Relaxed structures: Imma Zn2SnO4(100) [spinel (110)] on C2/c SrAl4O7(001)

2 cells of Zn2SnO4(100) on 2 of SrAl4O7(001), with [001] along [010]; the film is strained by +4.3% and +4.1% in the plane and −3.3% along its normal. The learned potential PET-MAD placed the film on the substrate, for up to three pairs of terminations. DFT then relaxed up to 6 Å on each side of the interface, with the rest of the substrate held and the rest of the film rigid, and the same atoms of each slab alone.

The interface (56 Al, 226 O, 32 Sn, 14 Sr and 64 Zn atoms), relaxed in r2SCAN+rVV10:
392
Lattice="-5.1318 7.4076 0 -10.6926 -7.4076 0 0 0 56" pbc="T T F"
O -10.312 3.321 7.083
O -2.399 3.321 7.083
O -10.161 -6.094 7.241
O -7.38 1.314 7.241
O -14.143 -1.372 7.598
O -6.231 -1.372 7.598
O -9.19 -0.675 7.676
O -1.278 -0.675 7.676
Al -15.4 -0.3 7.884
Al -7.488 -0.3 7.884
Sr -10.671 1.319 7.852
Sr -2.759 1.319 7.852
Al -9.097 -5.103 8.039
Al -6.316 2.304 8.039
Al -13.264 -2.75 8.099
Al -5.352 -2.75 8.099
O -9.17 -3.479 8.447
O -6.39 3.929 8.447
Al -9.922 -1.957 8.499
Al -7.141 5.45 8.499
O -11.653 -2.025 8.732
O -3.741 -2.025 8.732
O -13.058 1.572 9.084
O -5.146 1.572 9.084
O -5.875 -3.346 9.737
O -3.095 4.062 9.737
O -15.261 -0.106 9.779
O -7.349 -0.106 9.779
O -9.68 1.507 10.184
O -1.768 1.507 10.184
O -9.772 -1.424 10.336
O -6.992 5.983 10.336
Al -13.706 0.538 10.37
Al -5.794 0.539 10.37
Al -11.573 -1.785 10.499
Al -3.66 -1.785 10.499
Sr -8.083 -3.609 10.689
Al -8.849 0.094 10.684
Al -0.937 0.094 10.684
Sr -5.303 3.799 10.689
Al -10.187 3.017 10.851
Al -2.275 3.017 10.851
O -12.531 -0.51 11.089
O -4.619 -0.509 11.089
O -11.681 -3.277 11.457
O -8.9 4.131 11.457
O -8.967 -5.774 11.704
O -6.186 1.633 11.704
O -11.263 2.734 12.208
O -3.351 2.734 12.208
O -8.483 0.217 12.471
O -0.571 0.217 12.471
O -7.747 -2.526 12.856
O -4.966 4.882 12.856
Al -10.048 -6.008 13.05
Al -7.268 1.4 13.05
Al -11.4 -3.07 13.21
Al -8.62 4.337 13.21
O -10.554 -1.552 13.288
O -2.642 -1.552 13.288
Sr -12.014 0.555 13.288
Sr -4.102 0.555 13.288
Al -8.835 -1.294 13.365
Al -6.055 6.114 13.365
Al -6.561 -3.591 13.526
Al -3.78 3.816 13.526
O -10.629 -4.523 13.719
O -7.848 2.885 13.719
O -12.939 -2.869 14.104
O -5.026 -2.869 14.104
O -14.318 0.618 14.367
O -6.405 0.618 14.367
O -7.16 -4.534 14.867
O -4.38 2.873 14.867
O -8.539 -1.047 15.13
O -5.759 6.361 15.13
O -10.849 0.606 15.515
O -2.937 0.606 15.515
Al -14.917 -0.325 15.708
Al -7.005 -0.325 15.708
Sr -9.464 -4.471 15.946
Al -12.642 -2.623 15.869
Al -4.73 -2.623 15.869
O -10.924 -2.364 15.946
Sr -6.684 2.936 15.946
O -8.143 5.043 15.946
Al -10.078 -0.846 16.024
Al -2.165 -0.846 16.024
Al -11.43 2.091 16.184
Al -3.517 2.091 16.184
O -13.731 -1.391 16.378
O -5.819 -1.391 16.378
O -10.214 3.274 16.763
O -2.302 3.274 16.763
O -10.215 -6.651 17.026
O -7.434 0.757 17.026
O -12.523 1.861 17.526
O -4.611 1.861 17.526
O -9.743 -0.655 17.789
O -1.831 -0.655 17.789
O -9.007 -3.399 18.174
O -6.226 4.009 18.174
Al -8.528 0.527 18.367
Al -0.615 0.527 18.367
Al -12.66 -3.943 18.528
Al -9.88 3.464 18.528
O -11.814 -2.425 18.605
O -3.902 -2.425 18.605
Sr -13.274 -0.318 18.605
Sr -5.361 -0.318 18.605
Al -10.095 -2.166 18.683
Al -7.315 5.241 18.683
Al -7.82 -4.464 18.843
Al -5.04 2.943 18.843
O -11.889 -5.395 19.037
O -9.108 2.012 19.037
O -6.286 -3.742 19.422
O -3.506 3.665 19.422
O -15.589 -0.251 19.707
O -7.707 -0.263 19.722
O -8.431 -5.452 20.138
O -5.6 1.908 20.097
O -7.003 5.487 20.439
O -9.811 -1.985 20.471
O -12.051 -0.286 20.782
O -4.206 -0.324 21.04
Al -8.281 -1.237 21.068
Al -5.501 6.242 21.083
Sr -10.745 -5.371 21.18
Al -5.975 -3.475 21.165
Al -3.265 3.952 21.214
O -9.381 4.115 21.238
Sr -8.009 1.985 21.29
O -12.25 -3.21 21.392
Al -3.378 -1.801 21.406
Al -11.341 -1.731 21.377
Al -12.661 1.19 21.432
Al -4.782 1.246 21.5
O -7.08 -2.284 21.742
O -4.316 5.19 21.811
O -11.435 2.373 21.961
O -3.546 2.431 22.129
O -0.901 -0.04 22.338
O -8.813 -0.208 22.391
O -6.046 1.442 22.647
O -13.748 0.927 22.772
O -2.765 -1.915 23.102
O -10.262 -4.245 23.223
O -11.125 -1.533 23.193
Al -1.91 -0.45 23.712
Al -9.937 -0.31 23.727
Al -11.243 2.663 23.73
Al -8.99 -5.201 23.903
O -5.144 -3.332 23.943
Al -3.368 2.417 23.924
Al -11.31 -3.135 23.985
O -3.207 0.658 24.236
Sr -7.12 -1.818 24.308
Sr -14.57 -1.004 24.264
O -10.461 1.247 24.264
Al -6.201 1.955 24.273
Al -8.591 4.322 24.26
O -7.638 -4.238 24.352
O -12.986 -3.646 24.359
O -7.766 2.758 24.359
O -4.761 2.744 24.939
O -6.171 0.429 25.138
O -6.056 6.761 25.11
O -9.005 -0.631 25.201
O -9.562 -6.039 25.333
Zn -8.826 1.35 25.45
O -10.801 -2.931 25.677
O -3.57 -2.112 25.715
Sn -4.491 -0.354 25.828
Zn -12.646 -3.105 26.371
Zn -1.321 0.465 26.576
Sn -9.826 -4.731 26.747
Zn -9.767 -1.511 26.827
O -13.864 -1.605 26.87
O -5.842 -1.406 26.96
Zn -4.653 2.41 26.97
O -11.773 -5.009 27.107
O -11.199 0.295 27.076
O -3.354 0.613 27.11
O -8.782 2.393 27.066
O -5.933 4.051 27.095
O -8.656 -3.249 27.208
Zn -4.803 -3.038 27.16
Sn -12.692 -0.411 28.238
O -8.824 -6.003 28.25
Zn -6.807 -0.373 28.331
O -6.039 1.563 28.318
Sn -4.722 5.175 28.279
O -5.865 6.898 28.307
O -11.519 -2.154 28.439
O -8.844 -0.408 28.372
Sn -9.997 1.317 28.41
O -10.967 3.151 28.43
Sn -7.287 3.214 28.375
O -3.576 3.411 28.38
O -8.525 4.846 28.542
Zn -7.727 -4.194 28.629
Zn -2.747 -0.716 28.597
Zn -12.346 -3.936 28.766
O -14.083 -1.246 29.624
Zn -10.166 -6.906 29.745
Zn -10.075 -1.404 29.793
O -11.403 0.479 29.757
O -8.626 2.272 29.759
O -5.957 4.186 29.787
Zn -4.77 2.373 29.864
O -11.418 -5.124 29.981
O -8.787 -3.209 29.998
O -6.089 -1.401 29.961
O -3.447 0.504 29.981
Zn -9.859 4.08 29.95
O -9.02 -5.909 31.309
Sn -10.112 -4.156 31.309
O -6.176 -3.941 31.311
Zn -13.25 -2.47 31.311
O -11.201 -2.402 31.309
Sn -7.439 -2.305 31.311
O -3.673 -2.205 31.309
O -8.697 -0.667 31.311
Sn -4.766 -0.452 31.309
O -0.83 -0.238 31.311
Zn -7.903 1.234 31.311
O -5.855 1.302 31.309
Sn -2.092 1.398 31.311
Zn -12.104 1.567 31.311
O -3.351 3.037 31.311
Zn -6.758 5.271 31.311
O -11.444 -5.084 32.677
O -8.778 -3.228 32.677
O -6.098 -1.38 32.677
O -3.432 0.475 32.677
Zn -10.164 -6.932 32.757
Zn -4.818 -3.228 32.757
O -14.016 -1.376 32.837
Zn -10.059 -1.378 32.756
O -11.338 0.47 32.838
O -8.67 2.328 32.837
Zn -4.712 2.326 32.756
O -5.992 4.174 32.838
Zn -8.011 -4.322 34.205
Zn -12.211 -3.989 34.205
O -11.415 -2.089 34.205
Zn -2.664 -0.618 34.205
Sn -12.678 -0.454 34.205
O -8.912 -0.353 34.203
Zn -6.865 -0.285 34.205
O -13.937 1.185 34.204
Sn -10.005 1.399 34.203
O -6.069 1.614 34.205
O -11.094 3.154 34.203
Sn -7.331 3.25 34.205
O -3.566 3.35 34.203
O -8.59 4.889 34.204
Sn -4.659 5.103 34.203
O -5.748 6.858 34.203
Zn -10.166 -6.933 35.65
Zn -4.82 -3.229 35.65
O -14.018 -1.377 35.571
O -11.337 0.472 35.571
O -8.671 2.327 35.571
O -5.991 4.175 35.571
O -11.446 -5.085 35.732
O -8.777 -3.228 35.731
Zn -10.057 -1.376 35.65
O -6.1 -1.382 35.732
O -3.431 0.476 35.731
Zn -4.71 2.327 35.65
O -9.02 -5.909 37.097
Sn -10.112 -4.156 37.096
O -6.176 -3.941 37.098
Zn -13.25 -2.47 37.098
O -11.201 -2.402 37.096
Sn -7.439 -2.305 37.099
O -3.673 -2.205 37.097
O -8.697 -0.667 37.098
Sn -4.766 -0.452 37.096
O -0.83 -0.238 37.098
Zn -7.903 1.234 37.098
O -5.855 1.302 37.096
Sn -2.092 1.398 37.099
Zn -12.104 1.567 37.098
O -3.351 3.037 37.098
Zn -6.758 5.271 37.098
Zn -10.164 -6.932 38.544
O -11.444 -5.084 38.464
O -8.778 -3.228 38.464
Zn -4.818 -3.228 38.544
Zn -10.059 -1.378 38.544
O -6.098 -1.38 38.464
O -3.432 0.475 38.464
Zn -4.712 2.326 38.544
O -14.016 -1.376 38.625
O -11.338 0.47 38.625
O -8.67 2.328 38.625
O -5.992 4.174 38.625
Zn -8.011 -4.322 39.992
Zn -12.211 -3.989 39.992
O -11.415 -2.089 39.992
Zn -2.664 -0.618 39.992
Sn -12.678 -0.454 39.992
O -8.912 -0.353 39.99
Zn -6.865 -0.285 39.992
O -13.937 1.185 39.991
Sn -10.005 1.399 39.99
O -6.069 1.614 39.992
O -11.094 3.154 39.99
Sn -7.331 3.25 39.992
O -3.566 3.35 39.99
O -8.59 4.889 39.991
Sn -4.659 5.103 39.99
O -5.748 6.858 39.99
Zn -10.166 -6.933 41.437
Zn -4.82 -3.229 41.437
O -14.018 -1.377 41.358
Zn -10.057 -1.376 41.437
O -11.337 0.472 41.358
O -8.671 2.327 41.358
Zn -4.71 2.327 41.437
O -5.991 4.175 41.358
O -11.446 -5.085 41.519
O -8.777 -3.228 41.518
O -6.1 -1.382 41.519
O -3.431 0.476 41.518
O -9.02 -5.909 42.884
Sn -10.112 -4.156 42.883
O -6.176 -3.941 42.885
Zn -13.25 -2.47 42.885
O -11.201 -2.402 42.883
Sn -7.439 -2.305 42.886
O -3.673 -2.205 42.884
O -8.697 -0.667 42.885
Sn -4.766 -0.452 42.883
O -0.83 -0.238 42.885
Zn -7.903 1.234 42.885
O -5.855 1.302 42.883
Sn -2.092 1.398 42.886
Zn -12.104 1.567 42.886
O -3.351 3.037 42.885
Zn -6.758 5.271 42.886
O -11.436 -5.09 44.241
O -8.808 -3.199 44.208
O -6.09 -1.386 44.241
O -3.461 0.505 44.208
Zn -10.142 -6.989 44.285
Zn -4.795 -3.285 44.285
Zn -10.078 -1.358 44.325
Zn -4.732 2.346 44.325
O -13.984 -1.387 44.402
O -8.638 2.317 44.402
O -11.353 0.414 44.456
O -6.007 4.117 44.456
Zn -8.052 -4.378 45.655
Zn -2.705 -0.674 45.655
O -11.168 3.068 45.738
O -5.822 6.772 45.738
Zn -12.196 -4.03 45.843
O -8.909 -0.388 45.794
Zn -6.85 -0.327 45.843
O -13.954 1.191 45.753
Sn -9.952 1.366 45.753
O -3.563 3.316 45.794
O -8.608 4.894 45.753
Sn -4.606 5.07 45.753
Sn -12.719 -0.46 45.881
Sn -7.372 3.244 45.881
O -11.452 -2.097 45.95
O -6.106 1.606 45.95
Zn -10.31 -6.78 47.028
Zn -4.963 -3.076 47.028
O -8.777 -3.411 47.13
O -14.245 -1.145 47.104
O -3.431 0.292 47.13
O -8.899 2.559 47.104
O -11.512 -5.236 47.231
Zn -9.981 -1.702 47.202
O -6.166 -1.532 47.231
O -11.333 0.505 47.198
Zn -4.635 2.002 47.202
O -5.987 4.209 47.198
Zn -11.481 2.014 48.193
Zn -6.135 5.717 48.193
Sn -7.569 -2.41 48.333
Sn -2.222 1.294 48.333
O -9.036 -1.255 48.827
O -3.689 2.449 48.827
O -6.208 -3.763 48.914
O -0.862 -0.059 48.914

The strained slab of Imma Zn2SnO4(100) [spinel (110)] alone (128 O, 32 Sn and 64 Zn atoms), relaxed in r2SCAN+rVV10:
224
Lattice="-5.1318 7.4076 0 -10.6926 -7.4076 0 0 0 38.4" pbc="T T F"
O -11.043 -2.511 7.388
O -5.697 1.193 7.388
O -9.7 -6.022 7.471
O -4.354 -2.318 7.471
Sn -10.244 -4.243 7.97
Sn -4.897 -0.539 7.969
Zn -12.602 -2.066 8.143
Zn -7.255 1.638 8.142
Zn -10.464 -6.743 9.102
O -8.937 -3.242 9.079
Zn -5.117 -3.039 9.101
O -13.978 -1.392 9.111
O -3.591 0.462 9.079
O -8.632 2.312 9.11
O -11.613 -5.005 9.172
O -6.266 -1.301 9.172
O -11.208 0.181 9.199
O -5.862 3.885 9.198
Zn -9.949 -1.568 9.278
Zn -4.603 2.136 9.278
Sn -10.021 1.362 10.424
O -11.113 3.117 10.351
Sn -4.676 5.066 10.424
O -5.767 6.821 10.351
Zn -8.055 -4.301 10.469
Zn -2.709 -0.598 10.469
Sn -12.692 -0.389 10.548
O -13.965 1.2 10.507
Sn -7.346 3.315 10.548
O -8.619 4.904 10.507
O -11.528 -2.125 10.558
O -8.914 -0.371 10.551
O -6.182 1.579 10.558
O -3.568 3.332 10.551
Zn -12.265 -4.004 10.652
Zn -6.919 -0.3 10.652
O -14.075 -1.37 11.847
O -8.729 2.334 11.848
O -11.341 0.506 11.899
O -5.995 4.209 11.899
Zn -10.154 -6.964 11.974
Zn -4.808 -3.26 11.974
Zn -10.101 -1.334 12.02
Zn -4.755 2.37 12.02
O -11.431 -5.122 12.093
O -8.78 -3.218 12.061
O -6.085 -1.418 12.093
O -3.434 0.486 12.061
O -9.021 -5.909 13.415
Sn -10.113 -4.156 13.414
O -6.178 -3.941 13.416
Zn -13.251 -2.47 13.416
O -11.203 -2.402 13.414
Sn -7.44 -2.306 13.417
O -3.675 -2.205 13.415
O -8.699 -0.667 13.416
Sn -4.767 -0.452 13.414
O -0.831 -0.238 13.416
Zn -7.905 1.234 13.416
O -5.856 1.302 13.414
Sn -2.094 1.398 13.417
Zn -12.105 1.567 13.417
O -3.353 3.037 13.416
Zn -6.759 5.271 13.417
O -11.446 -5.084 14.783
O -8.78 -3.229 14.782
O -6.099 -1.38 14.783
O -3.433 0.475 14.782
Zn -10.165 -6.932 14.862
Zn -4.819 -3.228 14.862
O -14.018 -1.376 14.943
Zn -10.06 -1.378 14.862
O -11.34 0.47 14.943
O -8.671 2.328 14.943
Zn -4.714 2.326 14.862
O -5.994 4.174 14.943
Zn -8.012 -4.322 16.31
Zn -12.212 -3.989 16.31
O -11.417 -2.09 16.31
Zn -2.666 -0.618 16.31
Sn -12.679 -0.454 16.31
O -8.914 -0.353 16.308
Zn -6.866 -0.285 16.31
O -13.938 1.185 16.31
Sn -10.006 1.399 16.308
O -6.07 1.614 16.31
O -11.095 3.154 16.308
Sn -7.333 3.25 16.31
O -3.567 3.35 16.308
O -8.592 4.889 16.31
Sn -4.66 5.103 16.308
O -5.749 6.858 16.308
O -14.019 -1.377 17.676
O -11.338 0.471 17.676
O -8.672 2.327 17.676
O -5.992 4.175 17.676
Zn -10.167 -6.933 17.755
O -11.447 -5.085 17.837
O -8.779 -3.228 17.837
Zn -4.821 -3.229 17.755
Zn -10.058 -1.377 17.756
O -6.101 -1.382 17.837
O -3.432 0.476 17.837
Zn -4.712 2.327 17.756
O -9.021 -5.909 19.202
Sn -10.113 -4.156 19.202
O -6.178 -3.941 19.204
Zn -13.251 -2.47 19.204
O -11.203 -2.402 19.202
Sn -7.44 -2.306 19.204
O -3.675 -2.205 19.202
O -8.699 -0.667 19.203
Sn -4.767 -0.452 19.202
O -0.831 -0.238 19.204
Zn -7.905 1.234 19.204
O -5.856 1.302 19.202
Sn -2.094 1.398 19.204
Zn -12.105 1.567 19.204
O -3.353 3.037 19.203
Zn -6.759 5.271 19.204
Zn -10.165 -6.932 20.649
O -11.446 -5.084 20.57
O -8.78 -3.229 20.569
Zn -4.819 -3.228 20.649
Zn -10.06 -1.378 20.649
O -6.099 -1.38 20.57
O -3.433 0.475 20.569
Zn -4.714 2.326 20.649
O -14.018 -1.376 20.73
O -11.34 0.47 20.731
O -8.671 2.328 20.73
O -5.994 4.174 20.731
Zn -8.012 -4.322 22.097
Zn -12.212 -3.989 22.097
O -11.417 -2.09 22.097
Zn -2.666 -0.618 22.097
Sn -12.679 -0.454 22.097
O -8.914 -0.353 22.096
Zn -6.866 -0.285 22.097
O -13.938 1.185 22.097
Sn -10.006 1.399 22.095
O -6.07 1.614 22.097
O -11.095 3.154 22.095
Sn -7.333 3.25 22.097
O -3.567 3.35 22.096
O -8.592 4.889 22.097
Sn -4.66 5.103 22.095
O -5.749 6.858 22.095
Zn -10.167 -6.933 23.543
Zn -4.821 -3.229 23.543
O -14.019 -1.377 23.463
Zn -10.058 -1.377 23.543
O -11.338 0.471 23.463
O -8.672 2.327 23.463
Zn -4.712 2.327 23.543
O -5.992 4.175 23.463
O -11.447 -5.085 23.624
O -8.779 -3.228 23.624
O -6.101 -1.382 23.624
O -3.432 0.476 23.624
O -9.021 -5.909 24.989
Sn -10.113 -4.156 24.989
O -6.178 -3.941 24.991
Zn -13.251 -2.47 24.991
O -11.203 -2.402 24.989
Sn -7.44 -2.306 24.991
O -3.675 -2.205 24.989
O -8.699 -0.667 24.99
Sn -4.767 -0.452 24.989
O -0.831 -0.238 24.991
Zn -7.905 1.234 24.991
O -5.856 1.302 24.989
Sn -2.094 1.398 24.991
Zn -12.105 1.567 24.991
O -3.353 3.037 24.99
Zn -6.759 5.271 24.991
O -11.438 -5.09 26.347
O -8.809 -3.199 26.314
O -6.091 -1.386 26.347
O -3.463 0.505 26.314
Zn -10.143 -6.989 26.391
Zn -4.797 -3.285 26.391
Zn -10.08 -1.358 26.431
Zn -4.733 2.345 26.431
O -13.986 -1.387 26.508
O -8.639 2.317 26.508
O -11.355 0.413 26.561
O -6.008 4.117 26.561
Zn -8.053 -4.378 27.761
Zn -2.707 -0.674 27.761
O -11.169 3.068 27.843
O -5.823 6.772 27.843
Zn -12.198 -4.03 27.949
O -8.911 -0.388 27.899
Zn -6.851 -0.327 27.949
O -13.955 1.191 27.858
Sn -9.953 1.366 27.858
O -3.564 3.316 27.899
O -8.609 4.894 27.858
Sn -4.607 5.07 27.858
Sn -12.72 -0.46 27.986
Sn -7.374 3.244 27.986
O -11.453 -2.097 28.056
O -6.107 1.606 28.056
Zn -10.311 -6.78 29.133
Zn -4.965 -3.076 29.133
O -8.778 -3.411 29.236
O -14.247 -1.145 29.209
O -3.432 0.292 29.236
O -8.9 2.558 29.209
O -11.513 -5.236 29.337
Zn -9.982 -1.702 29.308
O -6.167 -1.533 29.337
O -11.335 0.505 29.303
Zn -4.636 2.002 29.308
O -5.988 4.209 29.303
Zn -11.482 2.013 30.298
Zn -6.136 5.717 30.298
Sn -7.57 -2.41 30.438
Sn -2.224 1.294 30.438
O -9.037 -1.255 30.932
O -3.691 2.449 30.932
O -6.209 -3.763 31.019
O -0.863 -0.059 31.019
